Relaxed surfaces of MnH7C2PO8 (P21/c)

Miller indices refer to the conventional cell with roughly a = 5.8 Å, b = 15.7 Å, c = 7.9 Å, beta = 109.7°. A slab's termination, or an adsorbate's site, needn't be the most stable one. Unless it was free, the lattice is the bulk crystal's, which may come from another functional.

A (010) slab (8 C, 28 H, 4 Mn, 32 O and 4 P atoms), relaxed in r2SCAN+rVV10+U:
76
Lattice="5.7415 0 0 3.2133 7.3796 0 0 0 30.4669" pbc="T T F"
H 6.572 6.33 7.028
O 5.986 3.542 7.909
H 6.357 5.136 8.027
O 6.621 6.092 7.957
O 4.917 1.599 8.191
H 2.088 3.678 8.547
C 5.551 2.593 8.613
H 3.955 5.797 8.848
O 2.624 3.578 9.359
Mn 4.177 0.088 9.482
O 3.72 6.465 9.503
H 4.415 7.18 9.461
O 2.264 1.052 9.591
C 5.916 2.63 10.101
P 1.989 2.402 10.227
H 5.632 3.601 10.522
O 5.293 1.55 10.797
H 3.866 5.695 11.021
O 6.83 6.116 10.961
O 2.467 2.545 11.636
H 5.111 1.82 11.726
O 4.061 5.377 11.937
H 1.25 0.024 12.261
P 6.546 6.154 12.431
C 4.73 6.416 12.651
Mn 3.064 3.808 13.148
O 7.3 7.366 13.076
O 5.074 2.803 13.246
H 5.779 3.489 13.199
O 6.863 4.854 13.17
H 4.147 0.033 14.09
H 5.17 2.391 14.137
C 4.37 6.347 14.124
H 2.012 1.545 14.423
O 2.246 2.486 14.582
O 3.808 5.305 14.559
O 4.72 7.325 14.826
H 6.729 4.8 14.91
O 4.235 0.055 15.641
H 2.226 2.579 15.557
O 5.147 2.075 15.908
O 6.709 4.894 15.885
H 6.943 5.835 16.044
C 4.585 1.033 16.343
H 3.784 4.988 16.33
H 4.807 7.347 16.377
O 3.88 4.576 17.22
O 2.092 2.526 17.297
Mn 5.89 3.571 17.319
H 3.176 3.891 17.268
O 1.655 0.013 17.391
C 4.225 0.964 17.816
P 2.408 1.226 18.036
H 7.705 7.356 18.206
O 4.894 2.002 18.53
H 3.844 5.56 18.741
O 6.488 4.835 18.831
H 5.089 1.684 19.446
O 2.125 1.263 19.506
O 3.661 5.83 19.669
H 3.323 3.779 19.945
P 6.966 4.978 20.24
C 3.039 4.749 20.366
O 6.691 6.328 20.875
H 4.54 0.199 21.006
O 5.235 0.914 20.964
Mn 4.778 7.292 20.985
O 6.33 3.802 21.108
H 5 1.583 21.618
H 6.867 3.702 21.92
C 3.404 4.787 21.854
O 4.038 5.781 22.276
H 2.598 2.244 22.44
O 2.334 1.288 22.509
O 2.969 3.838 22.558
H 2.383 1.05 23.439

A (011) slab (16 C, 56 H, 8 Mn, 64 O and 8 P atoms), relaxed in r2SCAN+rVV10+U:
152
Lattice="5.7415 0 0 3.2133 17.1905 0 0 0 30.2007" pbc="T T F"
H 5.662 8.127 7.189
O 3.001 7.267 7.637
H 3.596 6.497 7.802
O 3.004 9.774 7.85
C 5.416 8.255 8.245
H 6.903 9.609 8.246
P 3.579 8.527 8.405
O 5.073 5.913 8.593
O 6.136 9.352 8.813
H 7.911 12.792 8.755
O 3.741 13.971 8.937
C 5.677 6.93 8.992
O 7.386 12.199 9.331
H 8.527 15.304 9.522
H 4.444 11.462 9.601
O 3.334 8.356 9.926
C 4.393 13.593 9.931
O 6.405 6.968 10.031
H 3.986 5.478 10.088
O 4.863 16.976 10.108
O 7.959 15.75 10.198
H 5.06 16.005 10.154
C 4.161 12.161 10.396
H 2.427 0.234 10.484
H 3.385 6.793 10.584
O 5.131 14.341 10.647
P 2.358 12.058 10.732
Mn 7.12 8.857 10.778
H 7.678 14.994 10.753
O 3.506 5.85 10.853
H 6.45 5.435 10.977
H 4.386 8.914 11.058
Mn 5.615 0.236 11.171
O 7.739 10.754 11.364
O 4.862 11.901 11.612
O 7.793 13.275 11.611
H 0.757 3.056 11.674
O 6.334 4.808 11.737
O 5.086 9.226 11.695
O 3.682 0.805 11.823
H 4.974 10.924 11.75
O 0.878 2.09 11.864
O 3.716 3.322 12.167
H 1.295 5.06 12.376
H 5.003 8.637 12.476
H 6.566 16.391 12.545
O 2.165 8.107 12.603
Mn 5.866 13.592 12.561
Mn 4.327 5.226 12.717
P 3.396 1.993 12.755
H 3.135 13.854 12.807
H 2.193 7.188 12.936
O 6.646 15.539 13.013
C 1.576 1.936 13.102
O 3.827 16.927 13.066
H 2.439 8.662 13.364
O 3.842 14.136 13.44
O 5.058 7.095 13.517
H 3.777 15.111 13.502
O 2.384 5.621 13.661
C 1.196 0.622 13.759
H 1.346 2.753 13.796
H 3.217 11.325 13.835
H 6.913 15.768 13.929
O 4.15 1.835 14.118
O 6.109 10.537 14.245
O 6.56 12.982 14.421
H 4.163 0.929 14.577
O 5.366 4.729 14.643
C 5.63 7.13 14.64
H 6.062 9.594 14.623
O 1.542 0.465 14.949
C 2.944 11.372 14.895
H 3.735 13.19 14.906
O 2.978 9.017 14.961
P 6.866 11.65 15.041
P 2.089 5.54 15.16
O 5.977 8.174 15.24
H 5.22 4.001 15.295
C 6.01 5.819 15.306
O 7.413 16.726 15.251
H 2.893 7.597 15.578
C 3.325 10.061 15.561
O 3.589 12.461 15.557
H 4.791 16.261 15.623
O 2.395 4.209 15.78
O 2.846 6.653 15.956
O 4.805 15.355 16.082
H 2.042 1.423 16.271
H 5.738 5.866 16.366
H 7.609 14.438 16.405
C 7.759 16.569 16.442
O 6.571 11.569 16.539
H 5.178 2.079 16.698
O 3.897 10.095 16.683
O 5.112 3.055 16.761
H 6.516 8.528 16.837
O 5.128 0.263 17.134
C 7.379 15.254 17.098
O 2.309 1.652 17.188
H 6.761 10.002 17.265
H 5.82 3.337 17.393
P 5.559 15.198 17.445
Mn 4.628 11.965 17.483
Mn 3.088 3.598 17.64
O 6.79 9.084 17.597
H 2.389 0.8 17.656
H 3.952 8.554 17.725
H 7.66 12.131 17.824
O 5.238 13.868 18.034
O 8.077 15.1 18.336
O 5.272 16.385 18.378
H 3.98 6.266 18.451
O 3.869 7.965 18.506
O 2.621 12.383 18.464
H 8.198 14.135 18.526
O 1.161 3.915 18.59
O 4.093 5.289 18.589
O 1.215 6.437 18.837
Mn 3.34 16.954 19.029
H 4.569 8.276 19.143
H 2.504 11.755 19.224
O 5.449 11.34 19.348
H 1.277 2.196 19.448
Mn 1.835 8.334 19.423
P 6.596 5.132 19.469
O 3.824 2.849 19.554
H 5.57 10.397 19.617
H 6.528 16.956 19.716
C 4.794 5.03 19.804
H 3.895 1.185 20.047
O 0.996 1.44 20.002
O 4.092 0.214 20.093
H 4.968 11.712 20.112
O 2.55 10.222 20.169
C 4.561 3.597 20.27
O 5.621 8.835 20.275
H 4.511 5.729 20.6
H 0.427 1.886 20.678
O 1.569 4.992 20.87
C 3.277 10.261 21.209
O 5.214 3.22 21.264
H 1.044 4.398 21.445
O 2.819 7.838 21.388
O 3.882 11.278 21.608
P 5.376 8.663 21.795
H 2.052 7.581 21.955
C 3.539 8.936 21.955
O 5.951 7.417 22.351
H 5.359 10.693 22.399
O 5.954 9.923 22.564
H 3.293 9.063 23.012

A (021) slab (16 C, 56 H, 8 Mn, 64 O and 8 P atoms), relaxed in r2SCAN+rVV10+U:
152
Lattice="5.7415 0 0 0.685 21.4217 0 0 0 27.0497" pbc="T T F"
H 3.304 5.371 7.326
O 4.139 5.189 7.766
H 0.686 3.802 8.2
H 4.423 6.036 8.156
O 1.203 16.496 8.572
H 3.107 10.374 8.693
H 5.382 15.316 8.731
H 6.001 17.932 8.782
O 0.602 12.181 8.928
O 2.325 19.695 8.87
O 0.594 3.551 9.124
H 3.106 20.231 9.095
H 2.521 18.773 9.187
H 4.353 12.086 9.32
O 5.429 18.55 9.302
O 0.371 9.732 9.373
O 4.852 14.894 9.439
H 0.697 1.885 9.456
H 1.287 4.084 9.648
C 1.857 16.406 9.633
O 3.681 2.291 9.69
C 2.897 10.757 9.693
P 1.05 11.079 9.809
Mn 6.297 20.423 9.79
O 0.86 0.999 9.871
Mn 4.284 4.274 9.903
O 5.145 6.235 9.885
O 3.604 11.975 9.947
H 1.901 14.263 9.913
H 0.318 8.98 10.044
H 5.137 17.976 10.04
O 2.598 17.321 10.11
O 4.366 21.208 10.141
O 2.895 8.516 10.418
O 2.357 4.876 10.465
C 1.624 15.16 10.478
P 3.395 1.199 10.671
C 3.264 9.703 10.727
P 5.561 15.15 10.828
C 5.656 6.683 10.946
C 1.589 1.233 11.079
H 2.942 7.763 11.197
O 5.917 7.885 11.169
O 0.806 11.317 11.316
O 5.251 16.566 11.325
H 3.982 19.822 11.321
H 1.366 2.225 11.492
O 2.324 15.258 11.716
O 1.339 20.544 11.721
O 5.432 4.423 11.758
O 3.81 10.032 11.796
O 5.2 14.074 11.798
P 2.159 5.43 11.9
O 4.181 1.472 11.998
C 0.33 5.685 12.004
Mn 4.6 12.098 11.992
O 4.141 19.146 12.002
C 1.224 0.183 12.112
O 2.886 6.741 12.128
H 2.429 14.368 12.142
Mn 3.334 17.129 12.184
H 1.856 12.246 12.258
H 0.59 17.495 12.272
H 0.975 10.147 12.506
H 5.277 3.966 12.62
H 0.785 8.613 12.565
H 1.236 18.903 12.593
H 4.184 0.744 12.707
O 2.573 12.768 12.7
O 1.297 17.949 12.796
H 4.385 19.652 12.806
O 2.476 4.357 12.927
H 5.812 6.072 12.994
O 1.017 9.388 13.13
O 1.557 0.404 13.295
H 3.938 8.812 13.39
H 2.489 12.61 13.66
O 4.869 21.018 13.755
O 5.409 12.034 13.92
H 0.614 15.35 14.055
O 3.95 17.065 14.123
H 2.042 1.77 14.243
O 5.129 3.473 14.254
O 3.854 8.654 14.349
H 2.242 20.678 14.342
H 1.15 17.455 14.429
H 5.191 2.519 14.456
H 5.452 11.275 14.544
H 5.641 12.808 14.484
H 5.837 3.926 14.777
H 4.571 9.176 14.792
Mn 3.093 4.292 14.865
H 3.997 7.054 14.908
O 3.54 14.681 14.922
C 5.202 21.238 14.937
O 2.285 2.275 15.047
C 6.097 15.737 15.046
Mn 1.826 9.324 15.057
P 4.267 15.992 15.149
O 2.246 19.95 15.052
O 5.087 0.878 15.329
O 4.102 6.164 15.334
O 1.226 7.348 15.252
O 2.616 11.389 15.254
O 0.995 16.999 15.291
H 5.06 19.197 15.558
H 2.445 1.6 15.729
O 1.176 4.856 15.725
O 5.621 10.105 15.734
O 0.51 13.536 15.881
H 3.485 13.659 15.852
C 4.838 20.188 15.971
C 0.77 14.739 16.104
P 0.866 6.272 16.222
C 3.163 11.719 16.323
P 3.032 20.223 16.379
C 4.803 6.262 16.571
O 3.532 12.906 16.631
O 4.069 16.546 16.585
O 2.06 0.214 16.908
O 3.829 4.1 16.94
H 1.29 3.446 17.01
H 6.109 12.442 17.006
H 4.526 7.159 17.137
O 2.822 9.447 17.103
Mn 2.143 17.148 17.147
P 5.376 10.343 17.241
O 1.282 15.187 17.165
O 5.566 20.422 17.179
Mn 0.13 0.999 17.26
C 4.569 5.016 17.417
C 3.529 10.665 17.357
H 5.14 17.338 17.402
O 2.746 19.13 17.36
O 1.575 6.528 17.611
H 5.73 19.537 17.594
O 0.998 2.872 17.748
H 2.073 9.336 17.73
O 6.055 11.69 17.676
H 3.905 2.649 17.863
O 5.833 17.871 17.926
H 3.32 1.191 17.954
O 5.824 9.24 18.122
O 4.102 1.726 18.18
H 0.425 3.49 18.268
H 1.045 6.105 18.318
H 3.32 11.047 18.357
O 5.224 4.926 18.478
H 2.003 15.386 18.894
H 5.74 17.62 18.85
O 2.288 16.232 19.284
H 3.123 16.05 19.724

A (100) slab (16 C, 56 H, 8 Mn, 64 O and 8 P atoms), relaxed in r2SCAN+rVV10+U:
152
Lattice="7.8007 0 0 0 15.5259 0 0 0 27.5315" pbc="T T F"
H 5.016 0.757 8.141
H 1.116 7.005 8.14
O 4.804 1.717 8.267
O 0.903 6.046 8.266
O 1.528 8.654 8.308
O 5.427 14.635 8.309
H 5.632 2.067 8.658
H 1.732 5.696 8.657
O 1.696 11.361 8.691
O 5.591 11.928 8.69
H 5.96 11.045 8.803
H 2.076 12.241 8.791
C 2.362 9.089 9.078
C 6.262 14.199 9.077
H 7.108 0.414 9.61
H 3.206 7.347 9.613
C 2.414 10.514 9.562
C 6.312 12.774 9.561
O 3.301 8.371 9.673
H 3.46 10.819 9.676
H 7.358 12.467 9.673
O 7.203 14.916 9.671
O 7.133 1.921 9.759
Mn 3.44 2.031 9.819
Mn 7.341 5.732 9.818
O 3.232 5.84 9.76
O 4.39 3.665 10.437
O 0.488 4.098 10.437
P 0.271 2.624 10.713
P 4.171 5.138 10.713
O 1.655 1.916 10.806
O 5.555 5.847 10.805
H 0.254 8.192 10.932
H 4.688 8.781 10.865
H 0.789 14.506 10.863
H 4.155 15.096 10.933
O 4.254 0.554 10.999
O 0.354 7.208 10.999
O 0.304 9.831 11.129
O 4.206 13.459 11.129
H 1.618 0.247 11.205
H 5.519 7.515 11.205
P 1.616 10.587 11.236
P 5.517 12.702 11.235
O 5.473 8.482 11.349
O 1.572 14.806 11.351
H 5.114 0.684 11.473
H 1.213 7.078 11.472
O 5.365 11.251 11.576
O 1.465 12.039 11.577
O 6.456 0.384 12.349
O 2.579 9.934 12.294
O 6.481 13.353 12.292
C 7.392 2.549 12.444
H 6.377 2.963 12.408
H 2.477 4.799 12.41
C 3.492 5.213 12.444
O 2.555 7.378 12.35
H 2.584 8.923 12.353
H 6.485 14.365 12.352
H 2.581 1.938 12.475
H 6.481 5.825 12.475
Mn 6.52 9.886 12.573
Mn 2.62 13.404 12.573
C 7.313 1.107 12.912
C 3.413 6.655 12.913
O 3.048 1.983 13.331
O 0.425 3.303 13.326
O 4.326 4.459 13.327
O 6.949 5.779 13.331
H 3.487 1.108 13.432
H 3.973 3.545 13.42
H 0.073 4.217 13.419
H 7.388 6.654 13.432
O 0.33 0.698 13.776
O 4.231 7.065 13.777
O 7.649 8.461 13.755
O 3.749 14.828 13.755
H 4.492 8.872 14.099
H 4.006 11.308 14.113
H 0.106 11.981 14.112
H 0.592 14.418 14.1
O 4.931 9.747 14.2
O 7.554 11.067 14.205
O 3.654 12.223 14.205
O 1.031 13.542 14.2
C 0.666 8.871 14.619
C 4.567 14.419 14.619
Mn 1.459 2.122 14.958
Mn 5.36 5.64 14.959
H 5.398 9.701 15.056
C 0.587 10.313 15.087
H 1.602 10.727 15.122
H 5.502 12.563 15.123
C 4.488 12.977 15.088
H 1.498 13.588 15.056
H 5.394 1.161 15.18
O 5.398 2.172 15.239
O 1.5 5.591 15.237
H 1.495 6.603 15.179
O 1.524 8.148 15.181
O 5.424 15.142 15.182
O 2.614 3.487 15.955
O 6.515 4.275 15.956
H 2.866 8.448 16.059
H 6.766 14.842 16.059
O 2.507 0.72 16.181
O 6.406 7.044 16.182
P 6.363 2.824 16.296
P 2.463 4.939 16.296
H 6.361 8.01 16.327
H 2.461 15.279 16.327
O 7.674 2.067 16.402
O 3.775 5.694 16.402
O 3.725 8.318 16.533
O 7.625 14.972 16.532
H 7.725 0.429 16.599
H 3.825 7.334 16.6
H 3.29 1.02 16.668
H 7.192 6.745 16.667
O 6.324 9.679 16.726
O 2.424 13.61 16.726
P 7.708 10.388 16.818
P 3.808 12.902 16.819
O 3.591 11.428 17.095
O 7.49 11.861 17.094
Mn 4.539 9.794 17.713
Mn 0.639 13.495 17.713
O 0.847 9.685 17.771
O 4.746 13.605 17.772
O 4.677 0.61 17.861
H 4.521 3.059 17.858
H 0.619 4.707 17.856
O 0.778 7.155 17.858
H 0.873 8.179 17.919
H 4.772 15.112 17.921
C 5.568 2.752 17.971
C 1.665 5.012 17.97
C 5.618 1.327 18.455
C 1.717 6.437 18.454
H 2.003 3.285 18.74
H 5.919 4.481 18.728
O 6.288 3.598 18.841
O 2.383 4.165 18.841
H 2.347 9.83 18.875
H 6.247 13.459 18.874
O 6.453 0.891 19.223
O 2.551 6.872 19.223
O 3.176 9.48 19.266
O 7.076 13.809 19.265
H 2.963 8.52 19.392
H 6.863 14.769 19.391
